Relaxed structures from a DFT study of atomic H adsorbed on Ir(111) precovered with 23.6 B per nm²

They can include metastable forms and reference structures, such as a clean host or a free molecule. Learned potentials proposed many of the starting structures, and made any amorphous part.

A slab (B38HIr150), relaxed in rev-vdW-DF2 with the first 100 atoms held:
189
Lattice="13.643 0 0 -6.8215 11.8152 0 0 0 27.5" pbc="T T F"
Ir 1.364 0.788 6
Ir 4.093 0.788 6
Ir 6.821 0.788 6
Ir 9.55 0.788 6
Ir 12.279 0.788 6
Ir 0 3.151 6
Ir 2.729 3.151 6
Ir 5.457 3.151 6
Ir 8.186 3.151 6
Ir 10.914 3.151 6
Ir -1.364 5.514 6
Ir 1.364 5.514 6
Ir 4.093 5.514 6
Ir 6.822 5.514 6
Ir 9.55 5.514 6
Ir -2.729 7.877 6
Ir 0 7.877 6
Ir 2.729 7.877 6
Ir 5.457 7.877 6
Ir 8.186 7.877 6
Ir -4.093 10.24 6
Ir -1.364 10.24 6
Ir 1.364 10.24 6
Ir 4.093 10.24 6
Ir 6.822 10.24 6
Ir 0 0 8.228
Ir 2.729 0 8.228
Ir 5.457 0 8.228
Ir 8.186 0 8.228
Ir 10.914 0 8.228
Ir -1.364 2.363 8.228
Ir 1.364 2.363 8.228
Ir 4.093 2.363 8.228
Ir 6.822 2.363 8.228
Ir 9.55 2.363 8.228
Ir -2.729 4.726 8.228
Ir 0 4.726 8.228
Ir 2.729 4.726 8.228
Ir 5.457 4.726 8.228
Ir 8.186 4.726 8.228
Ir -4.093 7.089 8.228
Ir -1.364 7.089 8.228
Ir 1.364 7.089 8.228
Ir 4.093 7.089 8.228
Ir 6.821 7.089 8.228
Ir -5.457 9.452 8.228
Ir -2.729 9.452 8.228
Ir 0 9.452 8.228
Ir 2.729 9.452 8.228
Ir 5.457 9.452 8.228
Ir 0 1.575 10.456
Ir 2.729 1.575 10.456
Ir 5.457 1.575 10.456
Ir 8.186 1.575 10.456
Ir 10.914 1.575 10.456
Ir -1.364 3.938 10.456
Ir 1.364 3.938 10.456
Ir 4.093 3.938 10.456
Ir 6.822 3.938 10.456
Ir 9.55 3.938 10.456
Ir -2.729 6.301 10.456
Ir 0 6.301 10.456
Ir 2.729 6.301 10.456
Ir 5.457 6.301 10.456
Ir 8.186 6.301 10.456
Ir -4.093 8.665 10.456
Ir -1.364 8.665 10.456
Ir 1.364 8.665 10.456
Ir 4.093 8.665 10.456
Ir 6.821 8.665 10.456
Ir -5.457 11.027 10.456
Ir -2.729 11.027 10.456
Ir 0 11.027 10.456
Ir 2.729 11.027 10.456
Ir 5.457 11.027 10.456
Ir 1.364 0.788 12.684
Ir 4.093 0.788 12.684
Ir 6.821 0.788 12.684
Ir 9.55 0.788 12.684
Ir 12.279 0.788 12.684
Ir 0 3.151 12.684
Ir 2.729 3.151 12.684
Ir 5.457 3.151 12.684
Ir 8.186 3.151 12.684
Ir 10.914 3.151 12.684
Ir -1.364 5.514 12.684
Ir 1.364 5.514 12.684
Ir 4.093 5.514 12.684
Ir 6.822 5.514 12.684
Ir 9.55 5.514 12.684
Ir -2.729 7.877 12.684
Ir 0 7.877 12.684
Ir 2.729 7.877 12.684
Ir 5.457 7.877 12.684
Ir 8.186 7.877 12.684
Ir -4.093 10.24 12.684
Ir -1.364 10.24 12.684
Ir 1.364 10.24 12.684
Ir 4.093 10.24 12.684
Ir 6.822 10.24 12.684
Ir 0.017 0.006 14.924
Ir 2.725 0 14.928
Ir 10.923 0.015 14.869
Ir 1.357 2.363 14.911
Ir 4.077 2.364 14.877
Ir 6.825 2.367 14.881
Ir 9.54 2.37 14.932
Ir 12.27 2.365 14.913
Ir -0.016 4.725 14.884
Ir 2.723 4.724 14.892
Ir 5.442 4.731 14.859
Ir 8.19 4.731 14.944
Ir 10.916 4.718 14.935
Ir -1.347 7.08 14.886
Ir 1.365 7.1 14.93
Ir 4.076 7.095 14.86
Ir 6.834 7.091 14.867
Ir 2.721 9.447 14.895
Ir -5.447 9.46 14.882
Ir -2.708 9.461 14.898
Ir 0.016 9.458 14.911
Ir 5.467 9.459 14.882
Ir -1.349 11.81 14.883
Ir 1.361 11.805 14.893
Ir 9.561 7.066 14.956
Ir 5.465 1.604 17.032
Ir 5.401 6.36 17.023
Ir 10.921 1.567 17.103
Ir 1.327 3.906 17.111
Ir -1.338 8.651 17.116
Ir 4.094 8.671 17.149
Ir 6.811 8.674 17.101
Ir 2.776 11.037 17.054
Ir 5.447 10.981 17.116
Ir 2.724 1.576 17.215
Ir 6.725 3.973 17.212
Ir -2.766 6.288 17.198
Ir 0.028 6.32 17.231
Ir 2.691 6.275 17.182
Ir -4.036 8.653 17.187
Ir 0.022 1.517 17.337
Ir 8.183 1.593 17.251
Ir 4 3.939 17.265
Ir 8.148 6.326 17.335
Ir -2.705 11.027 17.26
Ir 9.395 3.924 17.418
Ir -1.46 3.951 17.351
Ir -5.41 11.039 17.36
Ir 0.07 11.016 17.389
Ir 1.45 8.636 17.494
B 5.276 4.859 18.527
B 5.525 0.117 18.585
B 6.686 11.637 18.636
B 1.597 11.787 18.61
B 12.182 2.232 18.746
B -1.425 7.104 18.727
B 8.287 8.018 18.682
B -0.082 9.387 18.651
B 6.731 2.443 18.769
B -0.008 3.178 18.784
B 10.591 4.716 18.752
B 4.012 7.097 18.765
B 3.836 2.409 18.918
B 2.564 3.434 18.918
B -3.022 9.549 18.924
B -0.228 5.046 19.046
B 1.34 5.891 19.007
B 6.857 7.218 18.996
B -4.861 9.661 18.964
B 3.847 0.637 19.097
B 7.83 4.075 19.114
B 6.886 5.416 19.114
B 2.219 7.267 19.096
B 3.179 8.661 19.093
B -3.943 11.104 19.086
B 3.267 11.524 19.147
B 8.483 2.571 19.213
B 5.305 1.629 19.295
B -1.826 5.539 19.303
B 5.434 6.351 19.3
B -1.635 8.667 19.295
B 5.043 11.474 19.342
B 11.059 1.175 19.352
B 1.192 4.188 19.406
B 7.121 8.95 19.365
B 4.121 10.016 19.371
B 5.91 10.081 19.41
B 9.36 1.222 19.469
H -0.54 9.239 19.893

A slab (B38HIr150), relaxed in rev-vdW-DF2 with the first 100 atoms held:
189
Lattice="13.643 0 0 -6.8215 11.8152 0 0 0 27.5" pbc="T T F"
Ir 1.364 0.788 6
Ir 4.093 0.788 6
Ir 6.821 0.788 6
Ir 9.55 0.788 6
Ir 12.279 0.788 6
Ir 0 3.151 6
Ir 2.729 3.151 6
Ir 5.457 3.151 6
Ir 8.186 3.151 6
Ir 10.914 3.151 6
Ir -1.364 5.514 6
Ir 1.364 5.514 6
Ir 4.093 5.514 6
Ir 6.822 5.514 6
Ir 9.55 5.514 6
Ir -2.729 7.877 6
Ir 0 7.877 6
Ir 2.729 7.877 6
Ir 5.457 7.877 6
Ir 8.186 7.877 6
Ir -4.093 10.24 6
Ir -1.364 10.24 6
Ir 1.364 10.24 6
Ir 4.093 10.24 6
Ir 6.822 10.24 6
Ir 0 0 8.228
Ir 2.729 0 8.228
Ir 5.457 0 8.228
Ir 8.186 0 8.228
Ir 10.914 0 8.228
Ir -1.364 2.363 8.228
Ir 1.364 2.363 8.228
Ir 4.093 2.363 8.228
Ir 6.822 2.363 8.228
Ir 9.55 2.363 8.228
Ir -2.729 4.726 8.228
Ir 0 4.726 8.228
Ir 2.729 4.726 8.228
Ir 5.457 4.726 8.228
Ir 8.186 4.726 8.228
Ir -4.093 7.089 8.228
Ir -1.364 7.089 8.228
Ir 1.364 7.089 8.228
Ir 4.093 7.089 8.228
Ir 6.821 7.089 8.228
Ir -5.457 9.452 8.228
Ir -2.729 9.452 8.228
Ir 0 9.452 8.228
Ir 2.729 9.452 8.228
Ir 5.457 9.452 8.228
Ir 0 1.575 10.456
Ir 2.729 1.575 10.456
Ir 5.457 1.575 10.456
Ir 8.186 1.575 10.456
Ir 10.914 1.575 10.456
Ir -1.364 3.938 10.456
Ir 1.364 3.938 10.456
Ir 4.093 3.938 10.456
Ir 6.822 3.938 10.456
Ir 9.55 3.938 10.456
Ir -2.729 6.301 10.456
Ir 0 6.301 10.456
Ir 2.729 6.301 10.456
Ir 5.457 6.301 10.456
Ir 8.186 6.301 10.456
Ir -4.093 8.665 10.456
Ir -1.364 8.665 10.456
Ir 1.364 8.665 10.456
Ir 4.093 8.665 10.456
Ir 6.821 8.665 10.456
Ir -5.457 11.027 10.456
Ir -2.729 11.027 10.456
Ir 0 11.027 10.456
Ir 2.729 11.027 10.456
Ir 5.457 11.027 10.456
Ir 1.364 0.788 12.684
Ir 4.093 0.788 12.684
Ir 6.821 0.788 12.684
Ir 9.55 0.788 12.684
Ir 12.279 0.788 12.684
Ir 0 3.151 12.684
Ir 2.729 3.151 12.684
Ir 5.457 3.151 12.684
Ir 8.186 3.151 12.684
Ir 10.914 3.151 12.684
Ir -1.364 5.514 12.684
Ir 1.364 5.514 12.684
Ir 4.093 5.514 12.684
Ir 6.822 5.514 12.684
Ir 9.55 5.514 12.684
Ir -2.729 7.877 12.684
Ir 0 7.877 12.684
Ir 2.729 7.877 12.684
Ir 5.457 7.877 12.684
Ir 8.186 7.877 12.684
Ir -4.093 10.24 12.684
Ir -1.364 10.24 12.684
Ir 1.364 10.24 12.684
Ir 4.093 10.24 12.684
Ir 6.822 10.24 12.684
Ir 0.018 0.005 14.923
Ir 2.726 0 14.926
Ir 10.923 0.015 14.868
Ir 1.358 2.362 14.912
Ir 4.078 2.362 14.876
Ir 6.825 2.365 14.882
Ir 9.54 2.369 14.93
Ir 12.271 2.365 14.914
Ir -0.016 4.725 14.886
Ir 2.724 4.724 14.893
Ir 5.441 4.731 14.859
Ir 8.187 4.731 14.943
Ir 10.915 4.719 14.941
Ir -1.349 7.077 14.879
Ir 1.365 7.101 14.93
Ir 4.075 7.096 14.859
Ir 6.832 7.091 14.867
Ir 2.721 9.446 14.894
Ir -5.445 9.459 14.884
Ir -2.708 9.457 14.896
Ir 0.017 9.452 14.927
Ir 5.466 9.458 14.882
Ir -1.348 11.807 14.883
Ir 1.363 11.805 14.888
Ir 9.558 7.067 14.952
Ir 5.466 1.6 17.034
Ir 5.398 6.361 17.022
Ir 10.921 1.567 17.101
Ir 1.329 3.908 17.109
Ir -1.35 8.638 17.118
Ir 6.806 8.673 17.108
Ir 2.774 11.035 17.051
Ir 5.446 10.981 17.113
Ir 2.724 1.572 17.213
Ir 6.721 3.972 17.214
Ir -2.781 6.292 17.199
Ir 0.043 6.324 17.231
Ir 2.693 6.282 17.186
Ir -4.042 8.652 17.183
Ir 4.089 8.673 17.154
Ir 0.024 1.516 17.333
Ir 8.181 1.586 17.253
Ir 4.001 3.941 17.261
Ir 8.139 6.325 17.34
Ir -2.699 11.024 17.254
Ir 9.389 3.919 17.404
Ir -1.461 3.955 17.357
Ir -5.409 11.034 17.356
Ir 0.075 11 17.381
Ir 1.434 8.651 17.527
B 5.274 4.862 18.527
B 5.536 0.1 18.583
B -1.417 7.119 18.647
B 6.689 11.634 18.633
B 1.595 11.777 18.609
B 12.184 2.228 18.744
B 10.564 4.709 18.75
B 8.289 8.021 18.681
B 6.732 2.436 18.767
B -0.001 3.166 18.783
B 4.011 7.103 18.772
B -0.066 9.431 18.756
B 3.852 2.397 18.901
B 2.578 3.422 18.907
B -2.989 9.555 18.912
B -0.202 5.034 19.049
B 1.357 5.883 19.01
B 6.859 7.222 19.001
B -4.839 9.657 18.97
B 3.86 0.627 19.096
B 7.821 4.068 19.115
B 6.888 5.417 19.113
B 2.222 7.268 19.105
B 3.173 8.666 19.099
B -3.943 11.107 19.076
B 3.268 11.519 19.145
B 8.488 2.573 19.209
B -1.803 5.486 19.229
B 11.059 1.172 19.347
B 5.314 1.614 19.297
B 5.434 6.354 19.301
B -1.504 8.858 19.333
B 5.045 11.473 19.337
B 1.209 4.174 19.405
B 7.13 8.954 19.371
B 4.128 10.013 19.374
B 5.915 10.082 19.415
B 9.357 1.217 19.462
H -1.438 7.676 19.908

A slab (B38HIr150), relaxed in rev-vdW-DF2 with the first 100 atoms held:
189
Lattice="13.643 0 0 -6.8215 11.8152 0 0 0 27.5" pbc="T T F"
Ir 1.364 0.788 6
Ir 4.093 0.788 6
Ir 6.821 0.788 6
Ir 9.55 0.788 6
Ir 12.279 0.788 6
Ir 0 3.151 6
Ir 2.729 3.151 6
Ir 5.457 3.151 6
Ir 8.186 3.151 6
Ir 10.914 3.151 6
Ir -1.364 5.514 6
Ir 1.364 5.514 6
Ir 4.093 5.514 6
Ir 6.822 5.514 6
Ir 9.55 5.514 6
Ir -2.729 7.877 6
Ir 0 7.877 6
Ir 2.729 7.877 6
Ir 5.457 7.877 6
Ir 8.186 7.877 6
Ir -4.093 10.24 6
Ir -1.364 10.24 6
Ir 1.364 10.24 6
Ir 4.093 10.24 6
Ir 6.822 10.24 6
Ir 0 0 8.228
Ir 2.729 0 8.228
Ir 5.457 0 8.228
Ir 8.186 0 8.228
Ir 10.914 0 8.228
Ir -1.364 2.363 8.228
Ir 1.364 2.363 8.228
Ir 4.093 2.363 8.228
Ir 6.822 2.363 8.228
Ir 9.55 2.363 8.228
Ir -2.729 4.726 8.228
Ir 0 4.726 8.228
Ir 2.729 4.726 8.228
Ir 5.457 4.726 8.228
Ir 8.186 4.726 8.228
Ir -4.093 7.089 8.228
Ir -1.364 7.089 8.228
Ir 1.364 7.089 8.228
Ir 4.093 7.089 8.228
Ir 6.821 7.089 8.228
Ir -5.457 9.452 8.228
Ir -2.729 9.452 8.228
Ir 0 9.452 8.228
Ir 2.729 9.452 8.228
Ir 5.457 9.452 8.228
Ir 0 1.575 10.456
Ir 2.729 1.575 10.456
Ir 5.457 1.575 10.456
Ir 8.186 1.575 10.456
Ir 10.914 1.575 10.456
Ir -1.364 3.938 10.456
Ir 1.364 3.938 10.456
Ir 4.093 3.938 10.456
Ir 6.822 3.938 10.456
Ir 9.55 3.938 10.456
Ir -2.729 6.301 10.456
Ir 0 6.301 10.456
Ir 2.729 6.301 10.456
Ir 5.457 6.301 10.456
Ir 8.186 6.301 10.456
Ir -4.093 8.665 10.456
Ir -1.364 8.665 10.456
Ir 1.364 8.665 10.456
Ir 4.093 8.665 10.456
Ir 6.821 8.665 10.456
Ir -5.457 11.027 10.456
Ir -2.729 11.027 10.456
Ir 0 11.027 10.456
Ir 2.729 11.027 10.456
Ir 5.457 11.027 10.456
Ir 1.364 0.788 12.684
Ir 4.093 0.788 12.684
Ir 6.821 0.788 12.684
Ir 9.55 0.788 12.684
Ir 12.279 0.788 12.684
Ir 0 3.151 12.684
Ir 2.729 3.151 12.684
Ir 5.457 3.151 12.684
Ir 8.186 3.151 12.684
Ir 10.914 3.151 12.684
Ir -1.364 5.514 12.684
Ir 1.364 5.514 12.684
Ir 4.093 5.514 12.684
Ir 6.822 5.514 12.684
Ir 9.55 5.514 12.684
Ir -2.729 7.877 12.684
Ir 0 7.877 12.684
Ir 2.729 7.877 12.684
Ir 5.457 7.877 12.684
Ir 8.186 7.877 12.684
Ir -4.093 10.24 12.684
Ir -1.364 10.24 12.684
Ir 1.364 10.24 12.684
Ir 4.093 10.24 12.684
Ir 6.822 10.24 12.684
Ir 0.021 0.01 14.906
Ir 2.731 0 14.918
Ir 10.932 0 14.881
Ir 1.364 2.37 14.902
Ir 4.081 2.364 14.873
Ir 6.826 2.362 14.884
Ir 9.539 2.37 14.933
Ir 12.26 2.36 14.891
Ir -0.021 4.724 14.885
Ir 2.721 4.727 14.897
Ir 5.44 4.736 14.868
Ir 8.185 4.724 14.943
Ir 10.916 4.713 14.93
Ir -1.345 7.071 14.868
Ir 1.365 7.105 14.934
Ir 4.077 7.103 14.888
Ir 6.828 7.091 14.863
Ir 9.556 7.061 14.95
Ir 2.731 9.448 14.919
Ir -5.453 9.458 14.862
Ir -2.714 9.457 14.891
Ir 0.019 9.452 14.927
Ir 5.452 9.469 14.891
Ir -1.346 11.806 14.881
Ir 1.373 11.798 14.899
Ir 5.467 1.592 17.033
Ir 6.835 8.684 17.034
Ir 10.923 1.551 17.092
Ir 1.336 3.928 17.107
Ir 5.417 6.38 17.061
Ir -1.363 8.631 17.077
Ir 2.791 11.033 17.074
Ir 0.028 1.579 17.229
Ir 2.729 1.576 17.213
Ir 6.731 3.962 17.21
Ir -2.764 6.292 17.17
Ir 0.02 6.311 17.237
Ir 2.719 6.303 17.156
Ir -4.05 8.65 17.187
Ir -2.696 11.005 17.249
Ir 5.548 11.029 17.233
Ir 8.183 1.584 17.253
Ir -1.475 3.933 17.343
Ir 4.003 3.94 17.254
Ir 8.156 6.313 17.305
Ir -5.385 11.039 17.292
Ir 4.141 8.734 17.419
Ir 0.068 10.967 17.382
Ir 9.4 3.926 17.454
Ir 1.407 8.621 17.543
B 5.274 4.837 18.522
B 5.534 0.081 18.58
B 1.541 11.772 18.598
B 0.158 0.089 18.681
B 12.16 2.153 18.733
B 10.624 4.776 18.744
B -1.46 7.193 18.704
B 8.255 7.999 18.664
B 6.736 2.419 18.769
B -0.075 3.112 18.797
B -0.127 9.364 18.77
B 3.863 2.389 18.894
B 2.547 3.367 18.884
B 3.969 7.079 18.858
B -3.042 9.523 18.948
B 1.29 5.741 18.973
B 6.87 7.129 18.988
B -4.946 9.665 18.951
B 5.542 9.658 18.987
B 3.849 0.605 19.08
B 7.807 4.054 19.125
B -0.268 4.946 19.054
B 2.172 7.081 19.107
B -3.959 11.079 19.062
B 8.498 2.58 19.213
B 6.848 5.373 19.176
B 2.871 8.558 19.229
B 4.812 11.227 19.232
B 3.107 11.467 19.231
B 11.056 1.022 19.324
B 5.312 1.594 19.295
B -1.798 5.637 19.313
B 5.41 6.321 19.328
B -1.574 8.774 19.338
B 7.019 8.887 19.292
B 9.36 1.235 19.445
B 1.154 4.077 19.404
B 3.796 9.878 19.45
H 0.223 0.154 19.874
